Relaxed structures from a DFT study of the reaction AsH2C(CH3)3(g) → AsHC(CH3)3* + H* (dissociative adsorption) at neighbouring atoms of two dimers in one row (bare Si and bare Si) on otherwise H-covered Si(001)-2×1

They can include metastable forms and reference structures, such as a clean host or a free molecule. Learned potentials proposed many of the starting structures, and made any amorphous part.

A slab (H46Si112), relaxed in r2SCAN+rVV10 with the first 64 atoms held:
158
Lattice="15.3748 0 0 0 15.3748 0 0 0 30" pbc="T T F"
H 1.922 0.789 6
H 5.766 0.789 6
H 9.609 0.789 6
H 13.453 0.789 6
H 1.922 3.055 6
H 5.766 3.055 6
H 9.609 3.055 6
H 13.453 3.055 6
H 1.922 4.633 6
H 5.766 4.633 6
H 9.609 4.633 6
H 13.453 4.633 6
H 1.922 6.899 6
H 5.766 6.899 6
H 9.609 6.899 6
H 13.453 6.899 6
H 1.922 8.476 6
H 5.766 8.476 6
H 9.609 8.476 6
H 13.453 8.476 6
H 1.922 10.742 6
H 5.766 10.742 6
H 9.609 10.742 6
H 13.453 10.742 6
H 1.922 12.32 6
H 5.766 12.32 6
H 9.609 12.32 6
H 13.453 12.32 6
H 1.922 14.586 6
H 5.766 14.586 6
H 9.609 14.586 6
H 13.453 14.586 6
Si 1.922 1.922 6.968
Si 5.766 1.922 6.968
Si 9.609 1.922 6.968
Si 13.453 1.922 6.968
Si 1.922 5.766 6.968
Si 5.766 5.766 6.968
Si 9.609 5.766 6.968
Si 13.453 5.766 6.968
Si 1.922 9.609 6.968
Si 5.766 9.609 6.968
Si 9.609 9.609 6.968
Si 13.453 9.609 6.968
Si 1.922 13.453 6.968
Si 5.766 13.453 6.968
Si 9.609 13.453 6.968
Si 13.453 13.453 6.968
Si 0 1.922 8.327
Si 3.844 1.922 8.327
Si 7.687 1.922 8.327
Si 11.531 1.922 8.327
Si 0 5.766 8.327
Si 3.844 5.766 8.327
Si 7.687 5.766 8.327
Si 11.531 5.766 8.327
Si 0 9.609 8.327
Si 3.844 9.609 8.327
Si 7.687 9.609 8.327
Si 11.531 9.609 8.327
Si 0 13.453 8.327
Si 3.844 13.453 8.327
Si 7.687 13.453 8.327
Si 11.531 13.453 8.327
Si 3.876 0.001 9.682
Si 7.654 0 9.681
Si 11.571 0.001 9.677
Si 15.344 0.001 9.682
Si 3.875 3.843 9.681
Si 7.654 3.843 9.681
Si 11.571 3.842 9.677
Si 15.344 3.843 9.682
Si 3.875 7.688 9.683
Si 7.657 7.69 9.689
Si 11.557 7.693 9.692
Si 15.34 7.687 9.683
Si 3.874 11.53 9.683
Si 7.656 11.528 9.689
Si 11.556 11.525 9.693
Si 15.34 11.531 9.683
Si 9.615 0.005 10.943
Si 9.615 3.836 10.943
Si 1.923 0 10.957
Si 1.923 3.844 10.957
Si 1.92 7.687 10.957
Si 9.602 7.703 10.982
Si 1.92 11.532 10.957
Si 9.6 11.515 10.984
Si 5.765 0.002 11.121
Si 13.457 0.001 11.122
Si 5.764 3.841 11.12
Si 13.457 3.842 11.121
Si 5.763 7.689 11.125
Si 13.454 7.688 11.126
Si 5.762 11.531 11.125
Si 13.453 11.531 11.126
Si 1.923 1.922 12.273
Si 9.613 1.921 12.266
Si 1.923 5.765 12.274
Si 9.622 5.759 12.255
Si 1.917 9.609 12.272
Si 1.923 13.453 12.274
Si 9.62 13.458 12.257
Si 9.62 9.607 12.354
Si 5.766 1.922 12.525
Si 13.455 1.921 12.524
Si 5.758 5.763 12.516
Si 13.458 5.763 12.522
Si 5.743 9.61 12.529
Si 13.462 9.61 12.529
Si 5.761 13.455 12.519
Si 13.456 13.456 12.523
Si 7.795 5.753 13.731
Si 7.797 13.461 13.736
Si 0.11 1.922 13.766
Si 3.736 1.922 13.766
Si 7.8 1.922 13.76
Si 11.423 1.921 13.761
Si 0.11 5.764 13.766
Si 3.735 5.765 13.768
Si 11.428 5.763 13.754
Si 0.112 9.609 13.771
Si 3.721 9.61 13.77
Si 7.726 9.62 13.841
Si 11.464 9.612 13.806
Si 0.11 13.454 13.766
Si 3.735 13.454 13.767
Si 11.426 13.454 13.755
Si 8.425 7.675 14.89
Si 8.415 11.552 14.928
Si 0.719 0 14.986
Si 3.127 0.001 14.986
Si 0.719 3.843 14.986
Si 3.127 3.843 14.987
Si 8.408 3.847 14.976
Si 10.815 3.846 14.979
Si 0.717 7.685 14.987
Si 3.125 7.685 14.989
Si 10.824 7.68 14.979
Si 0.717 11.534 14.987
Si 3.125 11.534 14.99
Si 10.818 11.541 14.983
Si 8.406 15.372 14.976
Si 10.814 15.372 14.979
H 0.183 0 16.379
H 3.662 0.001 16.38
H 0.183 3.843 16.38
H 3.663 3.844 16.38
H 11.35 3.848 16.373
H 7.867 3.856 16.367
H 11.325 7.639 16.384
H 0.181 7.684 16.381
H 3.661 7.687 16.382
H 0.18 11.533 16.381
H 3.66 11.533 16.383
H 11.335 11.58 16.383
H 7.867 15.363 16.368
H 11.349 15.372 16.373

A slab (H46Si112), relaxed in r2SCAN+rVV10 with the first 64 atoms held:
158
Lattice="15.3748 0 0 0 15.3748 0 0 0 30" pbc="T T F"
H 1.922 0.789 6
H 5.766 0.789 6
H 9.609 0.789 6
H 13.453 0.789 6
H 1.922 3.055 6
H 5.766 3.055 6
H 9.609 3.055 6
H 13.453 3.055 6
H 1.922 4.633 6
H 5.766 4.633 6
H 9.609 4.633 6
H 13.453 4.633 6
H 1.922 6.899 6
H 5.766 6.899 6
H 9.609 6.899 6
H 13.453 6.899 6
H 1.922 8.476 6
H 5.766 8.476 6
H 9.609 8.476 6
H 13.453 8.476 6
H 1.922 10.742 6
H 5.766 10.742 6
H 9.609 10.742 6
H 13.453 10.742 6
H 1.922 12.32 6
H 5.766 12.32 6
H 9.609 12.32 6
H 13.453 12.32 6
H 1.922 14.586 6
H 5.766 14.586 6
H 9.609 14.586 6
H 13.453 14.586 6
Si 1.922 1.922 6.968
Si 5.766 1.922 6.968
Si 9.609 1.922 6.968
Si 13.453 1.922 6.968
Si 1.922 5.766 6.968
Si 5.766 5.766 6.968
Si 9.609 5.766 6.968
Si 13.453 5.766 6.968
Si 1.922 9.609 6.968
Si 5.766 9.609 6.968
Si 9.609 9.609 6.968
Si 13.453 9.609 6.968
Si 1.922 13.453 6.968
Si 5.766 13.453 6.968
Si 9.609 13.453 6.968
Si 13.453 13.453 6.968
Si 0 1.922 8.327
Si 3.844 1.922 8.327
Si 7.687 1.922 8.327
Si 11.531 1.922 8.327
Si 0 5.766 8.327
Si 3.844 5.766 8.327
Si 7.687 5.766 8.327
Si 11.531 5.766 8.327
Si 0 9.609 8.327
Si 3.844 9.609 8.327
Si 7.687 9.609 8.327
Si 11.531 9.609 8.327
Si 0 13.453 8.327
Si 3.844 13.453 8.327
Si 7.687 13.453 8.327
Si 11.531 13.453 8.327
Si 3.876 0 9.683
Si 7.655 0 9.684
Si 11.567 0 9.682
Si 15.343 0 9.683
Si 3.876 3.843 9.683
Si 7.656 3.844 9.684
Si 11.567 3.843 9.681
Si 15.343 3.843 9.683
Si 3.875 7.687 9.684
Si 7.655 7.688 9.686
Si 11.559 7.689 9.688
Si 15.34 7.687 9.684
Si 3.876 11.531 9.683
Si 7.656 11.53 9.686
Si 11.562 11.53 9.687
Si 15.341 11.531 9.683
Si 1.922 0 10.958
Si 9.611 0.003 10.954
Si 1.922 3.843 10.958
Si 9.613 3.842 10.954
Si 1.92 7.687 10.958
Si 9.604 7.689 10.968
Si 1.921 11.531 10.958
Si 9.607 11.527 10.967
Si 5.765 0.002 11.123
Si 13.455 0.001 11.124
Si 5.765 3.842 11.123
Si 13.455 3.843 11.123
Si 5.764 7.686 11.125
Si 13.452 7.687 11.126
Si 5.765 11.531 11.124
Si 13.453 11.532 11.125
Si 1.922 1.922 12.274
Si 9.612 1.923 12.271
Si 1.921 5.765 12.273
Si 9.613 5.763 12.273
Si 1.919 9.609 12.273
Si 9.612 9.609 12.299
Si 1.921 13.453 12.274
Si 9.615 13.454 12.272
Si 5.765 1.922 12.526
Si 13.454 1.922 12.526
Si 5.761 5.764 12.524
Si 13.454 5.763 12.525
Si 5.754 9.609 12.525
Si 13.456 9.61 12.527
Si 5.759 13.454 12.523
Si 13.456 13.455 12.525
Si 0.11 1.922 13.767
Si 3.735 1.922 13.767
Si 7.798 1.923 13.762
Si 11.423 1.922 13.765
Si 0.109 5.765 13.767
Si 3.733 5.765 13.767
Si 7.79 5.755 13.76
Si 11.425 5.762 13.766
Si 0.109 9.609 13.768
Si 3.728 9.609 13.769
Si 7.767 9.606 13.786
Si 11.436 9.608 13.779
Si 0.11 13.454 13.767
Si 3.733 13.453 13.768
Si 7.79 13.467 13.757
Si 11.427 13.458 13.765
Si 8.422 7.677 14.936
Si 8.427 11.542 14.923
Si 0.718 0.001 14.987
Si 3.126 0.001 14.987
Si 8.407 0.006 14.985
Si 10.814 0.002 14.986
Si 0.718 3.843 14.987
Si 3.126 3.843 14.987
Si 8.406 3.841 14.986
Si 10.814 3.843 14.987
Si 0.716 7.686 14.987
Si 3.125 7.686 14.988
Si 10.82 7.683 14.986
Si 0.717 11.532 14.987
Si 3.125 11.532 14.988
Si 10.825 11.536 14.984
H 0.182 0 16.381
H 3.662 0.001 16.381
H 7.868 0.002 16.377
H 11.348 0.002 16.38
H 0.182 3.843 16.381
H 3.661 3.844 16.381
H 7.869 3.839 16.378
H 11.349 3.841 16.38
H 0.18 7.686 16.38
H 3.66 7.687 16.381
H 11.346 7.674 16.382
H 0.181 11.532 16.381
H 3.66 11.531 16.382
H 11.347 11.547 16.382

A slab (AsC4H57Si112), relaxed in r2SCAN+rVV10 with the first 64 atoms held:
174
Lattice="15.3748 0 0 0 15.3748 0 0 0 30" pbc="T T F"
H 1.922 0.789 6
H 5.766 0.789 6
H 9.609 0.789 6
H 13.453 0.789 6
H 1.922 3.055 6
H 5.766 3.055 6
H 9.609 3.055 6
H 13.453 3.055 6
H 1.922 4.633 6
H 5.766 4.633 6
H 9.609 4.633 6
H 13.453 4.633 6
H 1.922 6.899 6
H 5.766 6.899 6
H 9.609 6.899 6
H 13.453 6.899 6
H 1.922 8.476 6
H 5.766 8.476 6
H 9.609 8.476 6
H 13.453 8.476 6
H 1.922 10.742 6
H 5.766 10.742 6
H 9.609 10.742 6
H 13.453 10.742 6
H 1.922 12.32 6
H 5.766 12.32 6
H 9.609 12.32 6
H 13.453 12.32 6
H 1.922 14.586 6
H 5.766 14.586 6
H 9.609 14.586 6
H 13.453 14.586 6
Si 1.922 1.922 6.968
Si 5.766 1.922 6.968
Si 9.609 1.922 6.968
Si 13.453 1.922 6.968
Si 1.922 5.766 6.968
Si 5.766 5.766 6.968
Si 9.609 5.766 6.968
Si 13.453 5.766 6.968
Si 1.922 9.609 6.968
Si 5.766 9.609 6.968
Si 9.609 9.609 6.968
Si 13.453 9.609 6.968
Si 1.922 13.453 6.968
Si 5.766 13.453 6.968
Si 9.609 13.453 6.968
Si 13.453 13.453 6.968
Si 0 1.922 8.327
Si 3.844 1.922 8.327
Si 7.687 1.922 8.327
Si 11.531 1.922 8.327
Si 0 5.766 8.327
Si 3.844 5.766 8.327
Si 7.687 5.766 8.327
Si 11.531 5.766 8.327
Si 0 9.609 8.327
Si 3.844 9.609 8.327
Si 7.687 9.609 8.327
Si 11.531 9.609 8.327
Si 0 13.453 8.327
Si 3.844 13.453 8.327
Si 7.687 13.453 8.327
Si 11.531 13.453 8.327
Si 7.657 0 9.685
Si 11.565 -0.001 9.683
Si 15.341 -0.001 9.686
Si 3.871 3.844 9.681
Si 7.652 3.845 9.683
Si 11.561 3.846 9.686
Si 15.339 3.845 9.685
Si 3.878 7.688 9.685
Si 7.655 7.686 9.682
Si 11.565 7.684 9.683
Si 15.34 7.688 9.685
Si 3.877 11.533 9.681
Si 7.656 11.532 9.684
Si 11.568 11.534 9.68
Si 15.34 11.531 9.686
Si 3.881 15.372 9.687
Si 9.617 11.547 10.948
Si 1.919 3.843 10.96
Si 9.604 3.84 10.962
Si 1.922 7.69 10.959
Si 9.61 7.689 10.955
Si 1.922 11.535 10.956
Si 1.923 15.372 10.958
Si 9.612 15.36 10.958
Si 5.76 3.836 11.119
Si 13.449 3.841 11.129
Si 5.77 7.696 11.127
Si 13.45 7.694 11.129
Si 5.762 11.542 11.121
Si 13.451 11.535 11.128
Si 5.771 15.359 11.132
Si 13.451 15.366 11.129
Si 9.62 9.62 12.248
Si 1.922 1.92 12.275
Si 9.614 1.911 12.263
Si 1.916 5.767 12.275
Si 9.605 5.769 12.279
Si 1.922 9.614 12.273
Si 9.59 13.449 12.289
Si 1.923 13.452 12.278
Si 5.763 1.915 12.519
Si 13.451 1.916 12.527
Si 5.745 5.763 12.513
Si 13.45 5.769 12.526
Si 5.783 9.623 12.52
Si 13.441 9.616 12.533
Si 13.433 13.448 12.541
Si 5.798 13.444 12.55
Si 7.797 1.881 13.743
Si 7.824 9.785 13.731
Si 0.108 1.917 13.767
Si 3.736 1.917 13.767
Si 11.42 1.901 13.766
Si 7.763 5.726 13.766
Si 0.105 5.765 13.771
Si 3.728 5.764 13.773
Si 11.419 5.761 13.776
Si 0.105 9.618 13.763
Si 3.746 9.623 13.757
Si 11.405 9.661 13.772
Si 7.817 13.342 13.819
Si 11.397 13.423 13.783
Si 0.103 13.451 13.765
Si 3.746 13.451 13.762
Si 8.423 7.752 14.766
Si 0.714 3.84 14.987
Si 3.122 3.838 14.986
Si 8.416 3.795 14.963
Si 10.82 3.828 14.979
Si 0.711 7.695 14.98
Si 3.119 7.702 14.969
Si 10.823 7.711 14.961
Si 0.719 11.534 14.988
Si 3.127 11.536 14.986
Si 10.682 11.535 15.017
Si 8.385 15.329 14.969
Si 0.719 15.37 14.986
Si 3.128 15.368 14.985
Si 10.796 15.357 14.983
Si 8.256 11.524 15.307
H 11.376 11.516 16.345
H 0.187 0 16.382
H 3.661 0.001 16.38
H 7.862 0.013 16.369
H 11.33 0.005 16.378
H 0.184 3.843 16.384
H 3.657 3.844 16.384
H 7.888 3.752 16.359
H 11.329 3.839 16.385
H 0.193 7.693 16.382
H 3.642 7.714 16.373
H 11.228 7.704 16.401
H 0.185 11.528 16.383
H 3.665 11.524 16.381
H 6.355 5.393 16.731
H 6.149 8.841 16.808
As 7.475 8.149 16.943
H 8.841 5.553 17.571
H 5.115 6.33 17.579
C 6.066 5.808 17.698
H 8.256 9.192 17.683
C 7.14 6.722 18.279
H 5.905 4.967 18.379
C 8.463 5.996 18.494
H 9.229 6.662 18.898
H 8.313 5.184 19.211
H 5.733 7.952 19.401
C 6.656 7.391 19.56
H 7.407 8.063 19.979
H 6.449 6.616 20.304
